Relaxed crystal structures

CsAuTe (Pmma), relaxed in HSE06+D3:
{"group": "Pmma", "cell": {"a": 5.94, "b": 5.189, "c": 7.221}, "sites": [["Cs", "2e", 0.25, 0, 0.2995], ["Au", "2b", 0, 0.5, 0], ["Te", "2f", 0.25, 0.5, 0.7029]]}

TlTmTe2 (R-3m), relaxed in HSE06+D3:
{"group": "R-3m", "cell": {"a": 4.284, "c": 24.023}, "sites": [["Tl", "3a", 0, 0, 0], ["Tm", "3b", 0, 0, 0.5], ["Te", "6c", 0, 0, 0.2383]]}

TlTmTe2 (R-3m), relaxed in HSEsol:
{"group": "R-3m", "cell": {"a": 4.328, "c": 24.153}, "sites": [["Tl", "3a", 0, 0, 0], ["Tm", "3b", 0, 0, 0.5], ["Te", "6c", 0, 0, 0.2374]]}

TlInTe2 (I4/mcm), relaxed in HSE06+D3:
{"group": "I4/mcm", "cell": {"a": 8.308, "c": 7.117}, "sites": [["Tl", "4a", 0, 0, 0.25], ["In", "4b", 0, 0.5, 0.25], ["Te", "8h", 0.1839, 0.6839, 0]]}

K2PtTe2 (Immm), relaxed in HSE06+D3:
{"group": "Immm", "cell": {"a": 3.933, "b": 7.666, "c": 9.935}, "sites": [["K", "4i", 0, 0, 0.2965], ["Pt", "2b", 0, 0.5, 0.5], ["Te", "4g", 0, 0.227, 0]]}

CsPrZnTe3 (Cmcm), relaxed in HSE06+D3:
{"group": "Cmcm", "cell": {"a": 4.421, "b": 16.294, "c": 11.829}, "sites": [["Cs", "4c", 0, 0.2577, 0.25], ["Pr", "4a", 0, 0, 0], ["Zn", "4c", 0, 0.5418, 0.25], ["Te", "4c", 0, 0.9399, 0.25], ["Te", "8f", 0, 0.3696, 0.5627]]}

CsErZnTe3 (Cmcm), relaxed in HSE06+D3:
{"group": "Cmcm", "cell": {"a": 4.297, "b": 16.335, "c": 11.38}, "sites": [["Cs", "4c", 0, 0.2547, 0.25], ["Er", "4a", 0, 0, 0], ["Zn", "4c", 0, 0.5407, 0.25], ["Te", "4c", 0, 0.9396, 0.25], ["Te", "8f", 0, 0.3748, 0.5534]]}

IrSbTe (P213), relaxed in HSE06+D3:
{"group": "P2_13", "cell": {"a": 6.323}, "sites": [["Ir", "4a", 0.0011, 0.0011, 0.0011], ["Sb", "4a", 0.6268, 0.6268, 0.6268], ["Te", "4a", 0.3749, 0.3749, 0.3749]]}
